Relaxed structures from a DFT study of these cases:
- Cl on Si's site in CoSi2 (Fm-3m)
- interstitial Cl in CoSi2 (Fm-3m)
- Cl on Co's site in CoSi2 (Fm-3m)

They can include metastable forms and reference structures, such as a clean host or a free molecule. Learned potentials proposed many of the starting structures, and made any amorphous part.

A periodic cell (ClCo64Si128), relaxed in r2SCAN:
193
Lattice="0 10.632 10.632 10.632 0 10.632 10.632 10.632 0" pbc="T T T"
Si 6.708 6.716 1.312
Si 4.079 4.084 1.353
Si 9.202 9.218 1.645
Si 1.728 1.699 1.782
Co 7.979 5.342 2.649
Co 2.68 5.343 2.667
Co 5.331 7.979 2.657
Co 13.291 10.62 2.678
Co 10.632 13.292 2.732
Co 10.619 7.931 2.785
Co 7.898 10.616 2.815
Si 4.003 1.344 3.994
Si 1.349 4.017 4.013
Si 3.994 3.99 3.994
Si 6.648 4.012 3.976
Si 6.641 6.641 3.999
Si 9.269 6.62 4.048
Si 4.01 6.651 3.99
Si 11.968 9.304 4.036
Si 6.603 9.258 4.068
Si 9.282 9.284 4.113
Si 11.935 11.926 4.128
Si 9.299 11.963 4.063
Co 5.317 5.314 5.328
Co 10.631 5.314 5.325
Co 13.304 7.972 5.334
Co 5.302 10.631 5.343
Co 7.965 13.304 5.35
Co 13.294 13.293 5.331
Co 7.946 7.942 5.381
Co 10.623 10.616 5.38
Si 6.598 1.366 6.586
Si 6.644 3.981 6.647
Si 9.284 3.991 6.625
Si 1.357 6.618 6.606
Si 3.985 6.645 6.649
Si 3.989 9.283 6.648
Si 14.617 11.954 6.647
Si 3.984 3.994 6.654
Si 6.629 6.618 6.687
Si 9.304 6.622 6.679
Si 11.961 6.651 6.652
Si 6.628 9.301 6.681
Si 9.29 9.283 6.697
Si 11.97 9.288 6.678
Si 14.621 9.309 6.65
Si 6.647 11.957 6.666
Si 9.294 11.969 6.682
Si 11.967 11.968 6.691
Si 9.306 14.628 6.659
Si 11.959 14.623 6.653
Co 2.658 5.32 7.98
Co 7.972 5.284 8.002
Co 5.303 7.961 7.999
Co 10.633 7.959 7.996
Co 7.97 10.629 7.995
Co 13.298 10.63 7.989
Co 5.336 13.307 7.979
Co 10.632 13.302 7.991
Co 15.936 13.295 7.972
Si 9.154 1.295 9.135
Si 1.256 9.243 9.223
Si 9.31 3.939 9.304
Si 6.644 3.957 9.324
Si 11.975 4.073 9.278
Si 6.643 6.63 9.314
Si 9.301 6.625 9.312
Si 3.96 6.653 9.326
Si 11.967 6.653 9.312
Si 14.637 6.672 9.301
Si 3.971 9.3 9.307
Si 6.649 9.284 9.31
Si 9.305 9.297 9.315
Si 11.963 9.304 9.309
Si 14.627 9.305 9.306
Si 17.263 9.328 9.272
Si 17.252 11.94 9.254
Si 4.084 11.955 9.311
Si 6.667 11.967 9.311
Si 9.308 11.964 9.31
Si 11.961 11.963 9.31
Si 14.618 11.964 9.309
Si 6.671 14.64 9.305
Si 9.31 14.636 9.308
Si 11.961 14.63 9.312
Si 14.613 14.618 9.301
Si 9.323 17.281 9.282
Si 11.943 17.292 9.264
Cl 11.36 1.23 10.632
Co 10.624 5.285 10.632
Co 16.02 5.393 10.632
Co 7.979 7.959 10.632
Co 13.296 7.975 10.632
Co 18.731 8.121 10.632
Co 20.792 10.239 10.632
Co 5.327 10.608 10.632
Co 10.634 10.631 10.632
Co 15.967 10.633 10.632
Co 18.622 13.206 10.632
Co 7.982 13.303 10.632
Co 13.289 13.294 10.632
Co 2.807 13.426 10.632
Co 15.936 15.939 10.632
Co 10.637 15.981 10.632
Co 13.221 18.648 10.632
Si 9.305 9.297 11.949
Si 17.276 14.589 11.94
Si 14.592 17.285 11.938
Si 9.31 3.939 11.96
Si 11.975 4.073 11.986
Si 6.643 6.63 11.95
Si 9.301 6.625 11.951
Si 11.967 6.653 11.952
Si 14.637 6.672 11.962
Si 3.971 9.3 11.957
Si 6.649 9.284 11.954
Si 11.963 9.304 11.955
Si 14.627 9.305 11.958
Si 17.263 9.328 11.992
Si 17.252 11.94 12.01
Si 4.084 11.955 11.952
Si 6.667 11.967 11.952
Si 9.308 11.964 11.954
Si 11.961 11.963 11.954
Si 14.618 11.964 11.954
Si 6.671 14.64 11.959
Si 9.31 14.636 11.956
Si 11.961 14.63 11.952
Si 14.613 14.618 11.963
Si 9.323 17.281 11.981
Si 11.943 17.292 12
Si 11.888 19.875 12.04
Si 19.786 11.926 12.129
Co 5.303 7.961 13.264
Co 10.633 7.959 13.268
Co 7.97 10.629 13.269
Co 13.298 10.63 13.275
Co 5.336 13.307 13.285
Co 10.632 13.302 13.273
Co 15.936 13.295 13.292
Co 18.604 15.916 13.262
Co 13.29 15.952 13.284
Si 9.304 6.622 14.585
Si 11.961 6.651 14.612
Si 6.628 9.301 14.583
Si 9.29 9.283 14.567
Si 11.97 9.288 14.586
Si 14.621 9.309 14.614
Si 6.647 11.957 14.598
Si 9.294 11.969 14.582
Si 11.967 11.968 14.573
Si 14.617 11.954 14.617
Si 9.306 14.628 14.605
Si 11.959 14.623 14.611
Si 14.616 14.626 14.61
Si 17.276 14.613 14.617
Si 19.915 14.623 14.638
Si 17.261 17.25 14.577
Si 14.617 17.277 14.614
Si 14.621 19.915 14.616
Si 17.23 11.998 14.678
Si 11.989 17.25 14.658
Co 10.631 5.314 15.939
Co 7.946 7.942 15.883
Co 13.304 7.972 15.93
Co 5.302 10.631 15.921
Co 10.623 10.616 15.884
Co 7.965 13.304 15.914
Co 13.294 13.293 15.933
Co 15.949 15.946 15.936
Si 11.935 11.926 17.136
Si 9.282 9.284 17.151
Si 11.968 9.304 17.228
Si 9.299 11.963 17.201
Si 19.901 17.252 17.216
Si 17.235 19.89 17.196
Si 14.635 11.976 17.27
Si 11.981 14.649 17.25
Si 14.626 14.622 17.27
Si 17.28 14.644 17.287
Si 14.642 17.283 17.274
Si 17.273 17.273 17.265
Co 7.898 10.616 18.449
Co 10.619 7.931 18.479
Co 10.632 13.292 18.532
Co 13.291 10.62 18.586
Co 13.312 15.974 18.597
Co 18.611 15.974 18.615
Co 15.963 18.611 18.607
Si 12.36 12.331 19.482
Si 19.834 19.85 19.619
Si 14.711 14.716 19.911
Si 17.34 17.348 19.952

A periodic cell (ClCo64Si128), relaxed in r2SCAN:
193
Lattice="0 10.632 10.632 10.632 0 10.632 10.632 10.632 0" pbc="T T T"
Si 3.633 4.557 0.922
Si 1.238 1.221 1.298
Si 6.648 6.661 1.341
Si 9.29 9.283 1.338
Cl 3.515 2.658 1.801
Co 0.028 2.66 2.631
Co 7.962 5.323 2.671
Co 5.347 8.028 2.685
Si 1.358 4.001 3.96
Si 6.652 4.006 4.018
Si 9.294 6.644 3.996
Si 3.999 6.696 4.002
Si 6.658 6.673 3.999
Si 6.665 9.339 4.007
Si 9.314 9.313 3.978
Si 11.943 9.258 4.006
Si 11.988 11.947 3.958
Si 9.32 11.973 3.975
Si 3.996 1.194 4.146
Si 4.017 4.095 4.078
Co 2.685 2.656 5.288
Co 7.978 2.657 5.338
Co 0.014 5.303 5.299
Co 10.619 5.312 5.316
Co 7.991 8.002 5.321
Co 10.648 10.645 5.302
Co 7.984 13.29 5.306
Co 5.341 5.374 5.351
Si 4.001 3.994 6.644
Si 9.293 3.997 6.649
Si 1.338 6.635 6.634
Si 11.936 6.646 6.643
Si 9.301 6.652 6.642
Si 6.645 9.316 6.648
Si 9.314 9.328 6.637
Si 11.967 9.311 6.64
Si 6.654 11.971 6.644
Si 9.314 11.966 6.634
Si 11.975 11.97 6.632
Si 9.314 14.614 6.634
Si 11.973 14.607 6.628
Si 6.652 1.319 6.671
Si 6.644 3.992 6.651
Si 3.978 6.665 6.658
Si 6.665 6.682 6.656
Si 3.989 9.317 6.654
Si 14.605 9.275 6.672
Si 14.632 11.952 6.673
Co 5.319 2.66 7.974
Co 10.61 2.659 7.97
Co 7.963 5.327 7.968
Co 13.274 5.333 7.957
Co 5.315 7.981 7.977
Co 10.626 7.996 7.961
Co 2.645 10.625 7.986
Co 7.985 10.644 7.966
Co 13.29 10.641 7.974
Co 5.318 13.284 7.978
Co 10.642 13.289 7.964
Co 7.982 15.936 7.963
Co 13.291 15.932 7.962
Co 10.627 18.578 7.957
Si 11.874 4.055 9.247
Si 9.297 1.324 9.304
Si 6.646 3.986 9.3
Si 9.277 3.997 9.296
Si 3.991 6.626 9.287
Si 6.637 6.647 9.306
Si 9.275 6.683 9.267
Si 11.954 6.678 9.295
Si 14.606 6.679 9.277
Si 1.317 9.275 9.29
Si 3.975 9.287 9.3
Si 6.666 9.294 9.282
Si 9.303 9.317 9.302
Si 11.95 9.325 9.293
Si 14.627 9.319 9.297
Si 17.274 9.301 9.311
Si 3.964 11.956 9.322
Si 6.648 11.958 9.299
Si 9.305 11.973 9.297
Si 11.961 11.965 9.3
Si 14.62 11.967 9.308
Si 17.28 11.962 9.302
Si 6.649 14.622 9.3
Si 9.304 14.609 9.294
Si 11.96 14.614 9.299
Si 14.617 14.614 9.303
Si 11.941 17.241 9.283
Si 9.3 17.264 9.303
Co 13.139 2.758 10.542
Co 7.974 2.655 10.629
Co 10.565 5.386 10.602
Co 7.971 7.979 10.626
Co 13.286 8.015 10.625
Co 5.342 10.593 10.611
Co 10.627 10.646 10.63
Co 15.953 10.643 10.63
Co 7.97 13.296 10.63
Co 13.287 13.291 10.631
Co 10.619 15.929 10.632
Co 15.95 15.937 10.627
Co 7.971 18.599 10.633
Co 13.263 18.552 10.601
Si 9.275 3.996 11.948
Si 11.907 6.721 11.94
Si 3.959 9.108 11.92
Si 19.936 11.954 11.947
Si 11.946 19.884 11.949
Si 11.802 4.122 11.952
Si 6.651 6.628 11.953
Si 9.276 6.673 11.975
Si 14.66 6.84 11.989
Si 6.671 9.269 11.974
Si 9.304 9.311 11.952
Si 11.953 9.331 11.966
Si 17.293 9.322 11.957
Si 14.621 9.358 11.967
Si 6.742 11.951 11.955
Si 9.316 11.961 11.968
Si 11.958 11.971 11.965
Si 14.619 11.971 11.962
Si 17.277 11.966 11.963
Si 6.626 14.624 11.984
Si 9.282 14.621 11.969
Si 11.952 14.61 11.961
Si 14.618 14.608 11.961
Si 17.272 14.613 11.96
Si 11.946 17.248 11.962
Si 14.613 17.222 11.959
Si 9.294 17.263 11.959
Si 4.394 11.391 12.315
Co 13.269 5.432 13.281
Co 10.613 8.004 13.299
Co 7.991 10.615 13.305
Co 13.286 10.65 13.297
Co 18.618 10.648 13.289
Co 10.621 13.293 13.296
Co 15.949 13.289 13.293
Co 13.283 15.93 13.294
Co 18.606 15.939 13.29
Co 10.62 18.581 13.292
Co 15.955 18.565 13.294
Co 13.299 21.147 13.311
Co 5.406 13.19 13.441
Si 9.308 6.637 14.613
Si 11.942 6.69 14.637
Si 6.653 9.27 14.626
Si 9.305 9.302 14.643
Si 11.96 9.319 14.623
Si 14.618 9.332 14.634
Si 9.31 11.962 14.63
Si 11.954 11.967 14.626
Si 14.619 11.969 14.628
Si 17.28 11.965 14.619
Si 9.293 14.615 14.624
Si 11.954 14.613 14.626
Si 14.615 14.609 14.622
Si 17.28 14.615 14.619
Si 19.948 14.61 14.605
Si 14.614 17.249 14.627
Si 11.957 17.261 14.62
Si 17.286 17.255 14.63
Si 6.701 11.893 14.706
Si 14.64 19.859 14.673
Co 13.288 7.999 15.96
Co 10.632 10.636 15.961
Co 15.948 10.651 15.961
Co 13.284 13.286 15.958
Co 15.95 15.933 15.952
Co 13.281 18.576 15.966
Co 18.619 18.584 15.953
Co 15.978 21.194 16.015
Si 9.306 9.296 17.279
Si 11.952 9.304 17.286
Si 9.299 11.95 17.287
Si 11.956 11.965 17.287
Si 14.611 11.958 17.298
Si 11.95 14.618 17.27
Si 14.612 14.619 17.264
Si 17.283 14.607 17.275
Si 14.628 17.269 17.276
Si 17.278 17.263 17.277
Si 19.943 17.252 17.266
Si 17.313 19.897 17.305
Co 15.954 18.6 18.609
Co 18.612 21.253 18.617
Si 14.625 14.629 19.838
Si 11.929 11.942 19.928
Si 17.298 17.286 19.914
Si 19.924 19.898 19.915
Co 15.969 15.987 21.237
Co 21.229 21.206 21.239

A periodic cell (ClCo63Si128), relaxed in r2SCAN:
192
Lattice="0 10.632 10.632 10.632 0 10.632 10.632 10.632 0" pbc="T T T"
Cl 0 0 0
Co 2.645 2.645 0
Co 5.316 5.316 0
Co 7.987 7.987 0
Si 3.996 3.996 1.329
Si 6.636 6.636 1.329
Si 1.513 1.513 1.513
Si 9.119 9.119 1.513
Co 2.645 0 2.645
Co 0 2.645 2.645
Co 10.632 7.987 2.645
Co 7.987 10.632 2.645
Co 5.321 2.66 2.66
Co 2.66 5.321 2.66
Co 7.972 5.311 2.66
Co 5.311 7.972 2.66
Si 3.996 1.329 3.996
Si 1.329 3.996 3.996
Si 3.986 3.986 3.986
Si 6.644 3.988 3.988
Si 3.988 6.644 3.988
Si 6.646 6.646 3.986
Si 9.302 6.636 3.996
Si 6.636 9.302 3.996
Si 9.302 9.302 4.041
Si 11.962 9.302 4.041
Si 9.302 11.962 4.041
Si 11.962 11.962 4.041
Co 5.316 0 5.316
Co 2.66 2.66 5.321
Co 7.972 2.66 5.311
Co 0 5.316 5.316
Co 5.316 5.316 5.316
Co 10.632 5.316 5.316
Co 2.66 7.972 5.311
Co 7.972 7.972 5.321
Co 13.292 7.972 5.321
Co 5.316 10.632 5.316
Co 10.632 10.632 5.325
Co 7.972 13.292 5.321
Si 6.636 1.329 6.636
Si 3.988 3.988 6.644
Si 6.646 3.986 6.646
Si 9.302 3.996 6.636
Si 1.329 6.636 6.636
Si 3.986 6.646 6.646
Si 6.644 6.644 6.644
Si 9.304 6.648 6.648
Si 11.96 6.648 6.648
Si 3.996 9.302 6.636
Si 6.648 9.304 6.648
Si 14.616 9.304 6.648
Si 6.648 11.96 6.648
Si 14.616 11.96 6.648
Si 9.304 14.616 6.648
Si 11.96 14.616 6.648
Si 9.3 9.3 6.659
Si 11.964 9.3 6.659
Si 9.3 11.964 6.659
Si 11.964 11.964 6.659
Co 7.987 0 7.987
Co 10.632 2.645 7.987
Co 5.311 2.66 7.972
Co 2.66 5.311 7.972
Co 7.972 5.321 7.972
Co 13.292 5.321 7.972
Co 0 7.987 7.987
Co 5.321 7.972 7.972
Co 10.632 7.976 7.976
Co 15.943 7.972 7.972
Co 2.645 10.632 7.987
Co 7.976 10.632 7.976
Co 13.288 10.632 7.976
Co 5.321 13.292 7.972
Co 10.632 13.288 7.976
Co 7.972 15.943 7.972
Si 9.119 1.513 9.119
Si 1.513 9.119 9.119
Si 6.636 3.996 9.302
Si 9.302 4.041 9.302
Si 11.962 4.041 9.302
Si 3.996 6.636 9.302
Si 6.648 6.648 9.304
Si 14.616 6.648 9.304
Si 9.3 6.659 9.3
Si 11.964 6.659 9.3
Si 4.041 9.302 9.302
Si 6.659 9.3 9.3
Si 9.304 9.304 9.304
Si 11.96 9.304 9.304
Si 14.605 9.3 9.3
Si 17.223 9.302 9.302
Si 4.041 11.962 9.302
Si 6.659 11.964 9.3
Si 9.304 11.96 9.304
Si 11.96 11.96 9.304
Si 14.605 11.964 9.3
Si 17.223 11.962 9.302
Si 6.648 14.616 9.304
Si 9.3 14.605 9.3
Si 11.964 14.605 9.3
Si 14.616 14.616 9.304
Si 9.302 17.223 9.302
Si 11.962 17.223 9.302
Co 7.987 2.645 10.632
Co 5.316 5.316 10.632
Co 10.632 5.325 10.632
Co 2.645 7.987 10.632
Co 7.976 7.976 10.632
Co 13.288 7.976 10.632
Co 5.325 10.632 10.632
Co 10.632 10.632 10.632
Co 15.939 10.632 10.632
Co 7.976 13.288 10.632
Co 13.288 13.288 10.632
Co 10.632 15.939 10.632
Si 9.302 4.041 11.962
Si 11.962 4.041 11.962
Si 6.648 6.648 11.96
Si 14.616 6.648 11.96
Si 9.3 6.659 11.964
Si 11.964 6.659 11.964
Si 4.041 9.302 11.962
Si 6.659 9.3 11.964
Si 9.304 9.304 11.96
Si 11.96 9.304 11.96
Si 14.605 9.3 11.964
Si 17.223 9.302 11.962
Si 4.041 11.962 11.962
Si 6.659 11.964 11.964
Si 9.304 11.96 11.96
Si 11.96 11.96 11.96
Si 14.605 11.964 11.964
Si 17.223 11.962 11.962
Si 6.648 14.616 11.96
Si 9.3 14.605 11.964
Si 11.964 14.605 11.964
Si 14.616 14.616 11.96
Si 17.268 14.628 11.961
Si 9.302 17.223 11.962
Si 11.962 17.223 11.962
Si 14.628 17.268 11.961
Si 19.751 12.145 12.145
Si 12.145 19.751 12.145
Co 7.972 5.321 13.292
Co 5.321 7.972 13.292
Co 10.632 7.976 13.288
Co 7.976 10.632 13.288
Co 13.288 10.632 13.288
Co 10.632 13.288 13.288
Co 15.943 13.292 13.292
Co 13.292 15.943 13.292
Si 9.304 6.648 14.616
Si 11.96 6.648 14.616
Si 6.648 9.304 14.616
Si 9.3 9.3 14.605
Si 11.964 9.3 14.605
Si 14.616 9.304 14.616
Si 6.648 11.96 14.616
Si 9.3 11.964 14.605
Si 11.964 11.964 14.605
Si 14.616 11.96 14.616
Si 17.268 11.961 14.628
Si 9.304 14.616 14.616
Si 11.96 14.616 14.616
Si 14.62 14.62 14.62
Si 17.278 14.618 14.618
Si 19.934 14.628 14.628
Si 11.961 17.268 14.628
Si 14.618 17.278 14.618
Si 17.276 17.276 14.62
Si 14.628 19.934 14.628
Co 7.972 7.972 15.943
Co 10.632 10.632 15.939
Co 13.292 13.292 15.943
Co 15.948 15.948 15.948
Si 9.302 9.302 17.223
Si 11.962 9.302 17.223
Si 9.302 11.962 17.223
Si 11.962 11.962 17.223
Si 14.628 11.961 17.268
Si 11.961 14.628 17.268
Si 14.618 14.618 17.278
Si 17.276 14.62 17.276
Si 14.62 17.276 17.276
Si 17.278 17.278 17.278
Si 19.934 17.268 17.268
Si 17.268 19.934 17.268
Si 12.145 12.145 19.751
Si 19.751 19.751 19.751
Si 14.628 14.628 19.934
Si 17.268 17.268 19.934

A periodic cell (ClCo64Si127), relaxed in r2SCAN:
192
Lattice="0 10.632 10.632 10.632 0 10.632 10.632 10.632 0" pbc="T T T"
Co 0.03 0.03 0.03
Co 2.628 2.628 0.03
Co 5.302 5.302 0.005
Co 7.988 7.988 0.005
Cl 1.329 1.329 1.329
Si 3.981 3.981 1.345
Si 6.645 6.645 1.323
Si 9.309 9.309 1.345
Co 2.628 0.03 2.628
Co 0.03 2.628 2.628
Co 5.341 2.673 2.673
Co 2.673 5.341 2.673
Co 10.617 7.949 2.673
Co 7.949 10.617 2.673
Si 3.981 1.345 3.981
Si 1.345 3.981 3.981
Si 3.996 3.996 3.996
Si 6.654 3.998 3.998
Si 6.645 6.645 3.983
Si 9.292 6.636 3.998
Si 3.998 6.654 3.998
Si 6.636 9.292 3.998
Si 9.294 9.294 3.996
Si 11.945 9.309 3.981
Si 9.309 11.945 3.981
Si 11.961 11.961 4.135
Co 5.302 0.005 5.302
Co 2.673 2.673 5.341
Co 0.005 5.302 5.302
Co 5.323 5.323 5.323
Co 7.967 7.967 5.323
Co 13.285 7.988 5.302
Co 10.617 10.617 5.341
Co 7.988 13.285 5.302
Si 6.645 1.323 6.645
Si 6.645 3.983 6.645
Si 9.292 3.998 6.636
Si 1.323 6.645 6.645
Si 3.983 6.645 6.645
Si 6.645 6.645 6.645
Si 9.307 6.645 6.645
Si 11.967 6.645 6.645
Si 3.998 9.292 6.636
Si 6.645 9.307 6.645
Si 14.619 9.303 6.641
Si 6.645 11.967 6.645
Si 9.303 14.619 6.641
Si 3.998 3.998 6.654
Si 9.292 9.292 6.654
Si 11.965 9.299 6.653
Si 9.299 11.965 6.653
Si 11.961 11.961 6.671
Si 14.623 11.957 6.653
Si 11.957 14.623 6.653
Co 10.617 2.673 7.949
Co 2.673 10.617 7.949
Co 7.988 0.005 7.988
Co 7.967 5.323 7.967
Co 13.285 5.302 7.988
Co 0.005 7.988 7.988
Co 5.323 7.967 7.967
Co 10.635 7.974 7.974
Co 7.974 10.635 7.974
Co 13.293 10.629 7.977
Co 5.302 13.285 7.988
Co 10.629 13.293 7.977
Co 15.948 13.287 7.974
Co 13.287 15.948 7.974
Si 9.309 1.345 9.309
Si 6.636 3.998 9.292
Si 9.294 3.996 9.294
Si 11.945 3.981 9.309
Si 3.998 6.636 9.292
Si 6.645 6.645 9.307
Si 14.619 6.641 9.303
Si 9.292 6.654 9.292
Si 11.965 6.653 9.299
Si 1.345 9.309 9.309
Si 3.996 9.294 9.294
Si 6.654 9.292 9.292
Si 9.303 9.303 9.303
Si 11.962 9.304 9.304
Si 14.621 9.301 9.301
Si 17.281 9.303 9.303
Si 3.981 11.945 9.309
Si 6.653 11.965 9.299
Si 9.304 11.962 9.304
Si 11.961 11.961 9.307
Si 14.618 11.96 9.304
Si 17.269 11.957 9.299
Si 6.641 14.619 9.303
Si 9.301 14.621 9.301
Si 11.96 14.618 9.304
Si 14.618 14.618 9.303
Si 9.303 17.281 9.303
Si 11.957 17.269 9.299
Co 7.949 2.673 10.617
Co 10.617 5.341 10.617
Co 2.673 7.949 10.617
Co 7.974 7.974 10.635
Co 13.293 7.977 10.629
Co 5.341 10.617 10.617
Co 10.632 10.632 10.632
Co 15.945 10.629 10.629
Co 7.977 13.293 10.629
Co 13.29 13.29 10.632
Co 10.629 15.945 10.629
Co 15.948 15.948 10.635
Si 9.309 3.981 11.945
Si 3.981 9.309 11.945
Si 11.961 4.135 11.961
Si 6.645 6.645 11.967
Si 9.299 6.653 11.965
Si 11.961 6.671 11.961
Si 14.623 6.653 11.957
Si 6.653 9.299 11.965
Si 9.304 9.304 11.962
Si 11.961 9.307 11.961
Si 14.618 9.304 11.96
Si 17.269 9.299 11.957
Si 4.135 11.961 11.961
Si 6.671 11.961 11.961
Si 9.307 11.961 11.961
Si 11.961 11.961 11.961
Si 14.615 11.961 11.961
Si 17.251 11.961 11.961
Si 19.787 11.961 11.961
Si 6.653 14.623 11.957
Si 9.304 14.618 11.96
Si 11.961 14.615 11.961
Si 14.618 14.618 11.962
Si 17.269 14.623 11.965
Si 9.299 17.269 11.957
Si 11.961 17.251 11.961
Si 14.623 17.269 11.965
Si 11.961 19.787 11.961
Co 7.988 5.302 13.285
Co 5.302 7.988 13.285
Co 10.629 7.977 13.293
Co 15.948 7.974 13.287
Co 7.977 10.629 13.293
Co 13.29 10.632 13.29
Co 10.632 13.29 13.29
Co 15.945 13.293 13.293
Co 7.974 15.948 13.287
Co 13.293 15.945 13.293
Si 9.303 6.641 14.619
Si 11.957 6.653 14.623
Si 6.641 9.303 14.619
Si 9.301 9.301 14.621
Si 11.96 9.304 14.618
Si 14.618 9.303 14.618
Si 6.653 11.957 14.623
Si 9.304 11.96 14.618
Si 11.961 11.961 14.615
Si 14.618 11.962 14.618
Si 17.269 11.965 14.623
Si 9.303 14.618 14.618
Si 11.962 14.618 14.618
Si 14.621 14.621 14.621
Si 17.281 14.619 14.619
Si 19.962 14.592 14.592
Si 11.965 17.269 14.623
Si 14.619 17.281 14.619
Si 17.277 17.277 14.61
Si 14.592 19.962 14.592
Co 13.287 7.974 15.948
Co 10.629 10.629 15.945
Co 15.948 10.635 15.948
Co 7.974 13.287 15.948
Co 13.293 13.293 15.945
Co 10.635 15.948 15.948
Co 15.949 15.949 15.949
Co 18.605 18.605 15.949
Si 9.303 9.303 17.281
Si 11.957 9.299 17.269
Si 9.299 11.957 17.269
Si 11.961 11.961 17.251
Si 14.623 11.965 17.269
Si 11.965 14.623 17.269
Si 14.619 14.619 17.281
Si 17.277 14.61 17.277
Si 14.61 17.277 17.277
Si 17.277 17.277 17.277
Si 19.944 17.277 17.277
Si 17.277 19.944 17.277
Co 18.605 15.949 18.605
Co 15.949 18.605 18.605
Si 11.961 11.961 19.787
Si 17.277 17.277 19.944
Si 14.592 14.592 19.962
Si 19.962 19.962 19.962
